Relaxed structures: Fm-3m CaF2(110) on Pmc21 AlGaN2(100) [wurtzite (11-20)]

4 cells of CaF2(110) on 3 of AlGaN2(100), with [001] along [010]; the film is strained by +0.1% and −0.6% in the plane and +0.3% along its normal. The learned potential PET-MAD placed the film on the substrate, for up to three pairs of terminations. DFT then relaxed up to 6 Å on each side of the interface, with the rest of the substrate held and the rest of the film rigid, and the same atoms of each slab alone.

The strained slab of Fm-3m CaF2(110) alone (40 Ca and 80 F atoms), relaxed in r2SCAN+rVV10:
120
Lattice="0 5.4351 0 -15.2632 0 0 0 0 30.72" pbc="T T F"
F -12.879 1.291 6.707
F -9.063 1.292 6.706
F -5.247 1.291 6.707
F -1.432 1.292 6.706
F -12.879 4.136 6.706
F -9.063 4.134 6.705
F -5.248 4.135 6.706
F -1.432 4.134 6.705
Ca -14.787 5.431 6.873
Ca -10.971 5.431 6.873
Ca -7.155 5.431 6.873
Ca -3.34 5.431 6.873
Ca -12.88 2.714 8.558
Ca -9.064 2.714 8.559
Ca -5.248 2.714 8.559
Ca -1.432 2.714 8.558
F -14.787 1.359 8.658
F -10.972 1.359 8.658
F -7.156 1.359 8.658
F -3.34 1.358 8.658
F -14.787 4.069 8.658
F -10.972 4.069 8.658
F -7.156 4.069 8.659
F -3.34 4.069 8.658
F -12.88 1.361 10.548
F -9.064 1.361 10.548
F -5.248 1.362 10.547
F -1.432 1.361 10.548
F -12.88 4.069 10.548
F -9.064 4.069 10.548
F -5.248 4.07 10.548
F -1.432 4.069 10.548
Ca -14.788 5.432 10.581
Ca -10.972 5.432 10.581
Ca -7.156 5.432 10.581
Ca -3.34 5.432 10.581
F -14.788 1.351 12.475
F -10.972 1.351 12.475
F -7.157 1.351 12.475
F -3.341 1.351 12.475
Ca -12.88 2.715 12.475
Ca -9.064 2.715 12.475
Ca -5.249 2.715 12.475
Ca -1.433 2.715 12.475
F -14.788 4.079 12.475
F -10.972 4.079 12.475
F -7.157 4.079 12.475
F -3.341 4.079 12.475
F -12.88 1.362 14.399
F -9.064 1.362 14.399
F -5.249 1.362 14.399
F -1.433 1.362 14.399
F -12.88 4.069 14.399
F -9.065 4.069 14.399
F -5.249 4.069 14.399
F -1.433 4.069 14.399
Ca -14.788 5.433 14.399
Ca -10.972 5.433 14.399
Ca -7.157 5.433 14.399
Ca -3.341 5.433 14.399
F -14.788 1.351 16.323
F -10.972 1.351 16.323
F -7.157 1.351 16.323
F -3.341 1.351 16.323
Ca -12.88 2.715 16.323
Ca -9.064 2.715 16.323
Ca -5.249 2.715 16.323
Ca -1.433 2.715 16.323
F -14.788 4.079 16.322
F -10.972 4.079 16.322
F -7.157 4.079 16.322
F -3.341 4.079 16.322
F -12.88 1.362 18.246
F -9.064 1.362 18.246
F -5.249 1.362 18.246
F -1.433 1.362 18.246
F -12.88 4.069 18.246
F -9.065 4.069 18.246
F -5.249 4.069 18.246
F -1.433 4.069 18.246
Ca -14.788 5.433 18.246
Ca -10.972 5.433 18.246
Ca -7.157 5.433 18.246
Ca -3.341 5.433 18.246
Ca -12.88 2.715 20.146
Ca -9.064 2.715 20.146
Ca -5.248 2.715 20.146
Ca -1.432 2.715 20.146
F -14.787 1.351 20.181
F -10.971 1.351 20.181
F -7.155 1.351 20.181
F -3.339 1.351 20.181
F -14.787 4.078 20.18
F -10.971 4.078 20.18
F -7.155 4.078 20.18
F -3.34 4.078 20.18
F -12.878 1.352 22.07
F -9.062 1.352 22.07
F -5.247 1.352 22.07
F -1.431 1.352 22.07
F -12.878 4.079 22.068
F -9.062 4.079 22.068
F -5.246 4.079 22.068
F -1.43 4.079 22.068
Ca -14.787 5.433 22.173
Ca -10.971 5.433 22.173
Ca -7.155 5.433 22.173
Ca -3.339 5.433 22.173
Ca -12.877 2.715 23.848
Ca -9.062 2.715 23.848
Ca -5.246 2.715 23.848
Ca -1.43 2.715 23.848
F -14.785 1.424 24.038
F -10.97 1.424 24.038
F -7.154 1.424 24.038
F -3.338 1.424 24.038
F -14.785 4.006 24.03
F -10.969 4.006 24.03
F -7.153 4.006 24.03
F -3.337 4.006 24.03

The interface (36 Al, 40 Ca, 80 F, 36 Ga and 72 N atoms), relaxed in r2SCAN+rVV10:
264
Lattice="0 5.4351 0 -15.2632 0 0 0 0 50.4" pbc="T T F"
N -12.029 1.844 6.761
N -6.941 1.844 6.761
N -1.853 1.844 6.761
N -14.574 3.591 6.761
N -9.486 3.591 6.761
N -4.398 3.591 6.761
Al -10.269 1.993 6.973
Al -5.181 1.993 6.973
Al -0.094 1.993 6.973
Al -12.814 3.441 6.976
Al -7.726 3.441 6.976
Al -2.639 3.441 6.976
N -14.666 0.937 8.329
Ga -12.71 0.9 8.277
N -9.578 0.937 8.329
Ga -7.622 0.9 8.277
N -4.49 0.937 8.329
Ga -2.534 0.9 8.277
Ga -15.253 4.534 8.279
N -12.123 4.497 8.331
Ga -10.166 4.534 8.279
N -7.035 4.497 8.331
Ga -5.078 4.534 8.279
N -1.947 4.497 8.331
Al -15.261 1.819 9.92
N -12.069 1.841 9.895
Al -10.173 1.819 9.92
N -6.981 1.841 9.895
Al -5.085 1.819 9.92
N -1.893 1.841 9.895
N -14.613 3.593 9.895
Al -12.718 3.615 9.921
N -9.526 3.593 9.895
Al -7.63 3.615 9.921
N -4.438 3.593 9.895
Al -2.542 3.615 9.921
N -14.675 0.94 11.473
Ga -12.716 0.913 11.469
N -9.587 0.94 11.473
Ga -7.629 0.913 11.469
N -4.5 0.94 11.473
Ga -2.541 0.913 11.469
Ga -15.26 4.521 11.469
N -12.131 4.494 11.473
Ga -10.172 4.521 11.469
N -7.043 4.494 11.473
Ga -5.084 4.521 11.469
N -1.956 4.494 11.473
Al -10.176 1.816 13.038
Al -5.088 1.816 13.038
Al 0 1.816 13.038
N -12.064 1.854 13.038
N -6.976 1.854 13.038
N -1.889 1.854 13.038
N -14.608 3.581 13.038
Al -12.72 3.619 13.038
N -9.52 3.581 13.038
Al -7.632 3.619 13.038
N -4.433 3.581 13.038
Al -2.544 3.619 13.038
N -14.683 0.944 14.609
Ga -12.722 0.915 14.609
N -9.595 0.944 14.609
Ga -7.634 0.915 14.609
N -4.507 0.944 14.609
Ga -2.546 0.915 14.609
N -12.139 4.491 14.609
Ga -10.178 4.52 14.609
N -7.051 4.491 14.609
Ga -5.09 4.52 14.609
N -1.963 4.491 14.609
Ga -0.002 4.52 14.609
Al -10.176 1.816 16.18
Al -5.088 1.816 16.18
Al 0 1.816 16.18
N -12.064 1.854 16.18
N -6.976 1.854 16.18
N -1.889 1.854 16.18
N -14.608 3.581 16.18
Al -12.72 3.619 16.18
N -9.52 3.581 16.18
Al -7.632 3.619 16.18
N -4.433 3.581 16.18
Al -2.544 3.619 16.18
N -14.683 0.944 17.75
Ga -12.722 0.915 17.75
N -9.595 0.944 17.75
Ga -7.634 0.915 17.75
N -4.507 0.944 17.75
Ga -2.546 0.915 17.75
N -12.139 4.491 17.75
Ga -10.178 4.52 17.75
N -7.051 4.491 17.75
Ga -5.09 4.52 17.75
N -1.963 4.491 17.75
Ga -0.002 4.52 17.75
Al -10.17 1.823 19.327
N -6.979 1.841 19.323
Al -5.088 1.813 19.318
N -1.896 1.84 19.335
Al -0.005 1.826 19.316
N -12.063 1.856 19.315
N -14.611 3.594 19.322
Al -12.72 3.622 19.318
N -9.527 3.595 19.335
Al -7.637 3.609 19.316
N -4.431 3.579 19.315
Al -2.538 3.612 19.327
Ga -12.726 0.912 20.856
Ga -7.636 0.89 20.887
N -4.505 0.943 20.884
Ga -2.543 0.894 20.913
N -14.684 0.971 20.881
N -9.592 0.966 20.9
N -12.137 4.492 20.885
Ga -10.175 4.541 20.913
N -7.052 4.464 20.882
Ga -5.094 4.523 20.856
N -1.96 4.469 20.901
Ga -0.004 4.544 20.887
N -12.033 1.844 22.459
N -6.97 1.812 22.47
Al -5.088 1.841 22.459
N -1.906 1.8 22.531
Al -10.136 1.855 22.515
Al -0.015 1.872 22.471
N -14.602 3.623 22.47
Al -12.719 3.594 22.461
N -9.537 3.636 22.53
Al -7.647 3.563 22.471
N -4.401 3.59 22.459
Al -2.504 3.581 22.516
Ga -12.861 0.71 23.74
Ga -5.231 4.724 23.74
Ga -7.677 0.713 23.927
Ga -0.044 4.722 23.928
Ga -2.656 0.695 23.996
N -14.642 1.038 23.968
N -9.51 1.015 24.031
N -4.527 0.977 24.01
N -7.012 4.395 23.971
N -1.879 4.42 24.035
N -12.158 4.456 24.013
Ga -10.288 4.74 23.997
F -7.06 1.188 25.75
F -14.693 4.251 25.753
F -2.574 1.194 25.88
F -10.197 4.254 25.882
Ca -5.074 2.412 26.087
Ca -12.712 3.017 26.101
Ca -8.853 2.545 26.289
Ca -1.233 2.907 26.289
F -10.973 1.677 26.476
F -3.353 3.772 26.483
F -14.515 1.872 26.718
F -6.866 3.566 26.728
F -5.027 1.277 27.949
F -12.661 4.181 27.947
F -8.756 1.261 28.124
F -1.126 4.188 28.124
Ca -10.759 0.087 28.158
Ca -14.575 0.197 28.188
F -1.354 1.449 28.205
F -8.982 4 28.203
Ca -6.942 5.251 28.19
Ca -3.129 5.363 28.166
F -12.641 1.338 28.399
F -5.008 4.132 28.425
F -6.905 1.303 30.053
F -3.183 1.329 30.083
F -14.62 1.416 30.138
F -10.695 1.379 30.111
Ca -8.852 2.704 30.099
Ca -5.034 2.695 30.108
Ca -1.219 2.741 30.1
Ca -12.665 2.751 30.108
F -6.993 4.029 30.141
F -14.536 4.143 30.052
F -10.816 4.118 30.079
F -3.058 4.066 30.115
Ca -14.575 0.005 32.019
Ca -10.759 0.005 32.019
Ca -6.943 0.005 32.019
Ca -3.127 0.005 32.019
F -12.667 1.369 32.019
F -8.851 1.369 32.019
F -5.035 1.369 32.019
F -1.219 1.369 32.019
F -12.667 4.076 32.019
F -8.851 4.076 32.019
F -5.035 4.076 32.019
F -1.219 4.076 32.019
F -14.575 1.359 33.943
F -10.759 1.359 33.943
F -6.943 1.359 33.943
F -3.127 1.359 33.943
Ca -12.667 2.723 33.943
Ca -8.851 2.723 33.943
Ca -5.035 2.723 33.943
Ca -1.219 2.723 33.943
F -14.575 4.087 33.943
F -10.759 4.087 33.943
F -6.943 4.087 33.943
F -3.127 4.087 33.943
Ca -14.575 0.005 35.867
Ca -10.759 0.005 35.867
Ca -6.943 0.005 35.867
Ca -3.127 0.005 35.867
F -12.667 1.369 35.866
F -8.851 1.369 35.866
F -5.035 1.369 35.866
F -1.219 1.369 35.866
F -12.667 4.076 35.867
F -8.851 4.076 35.867
F -5.035 4.076 35.867
F -1.219 4.076 35.867
F -14.575 1.359 37.79
F -10.759 1.359 37.79
F -6.943 1.359 37.79
F -3.127 1.359 37.79
Ca -12.667 2.723 37.79
Ca -8.851 2.723 37.79
Ca -5.035 2.723 37.79
Ca -1.219 2.723 37.79
F -14.575 4.087 37.79
F -10.759 4.087 37.79
F -6.943 4.087 37.79
F -3.127 4.087 37.79
Ca -14.574 0.005 39.69
Ca -10.758 0.005 39.69
Ca -6.942 0.005 39.69
Ca -3.126 0.005 39.69
F -12.666 1.368 39.724
F -8.85 1.368 39.724
F -5.034 1.368 39.724
F -1.218 1.368 39.724
F -12.665 4.076 39.725
F -8.85 4.076 39.725
F -5.034 4.076 39.725
F -1.218 4.076 39.725
F -14.572 1.369 41.612
F -10.756 1.369 41.612
F -6.941 1.369 41.612
F -3.125 1.369 41.612
F -14.573 4.077 41.614
F -10.757 4.077 41.614
F -6.941 4.077 41.614
F -3.125 4.077 41.614
Ca -12.665 2.723 41.717
Ca -8.85 2.723 41.717
Ca -5.034 2.723 41.717
Ca -1.218 2.723 41.717
Ca -14.572 0.005 43.392
Ca -10.756 0.005 43.392
Ca -6.94 0.005 43.392
Ca -3.124 0.005 43.392
F -12.663 1.296 43.574
F -8.847 1.296 43.574
F -5.032 1.296 43.574
F -1.216 1.296 43.574
F -12.664 4.149 43.582
F -8.848 4.149 43.582
F -5.032 4.149 43.582
F -1.216 4.149 43.582
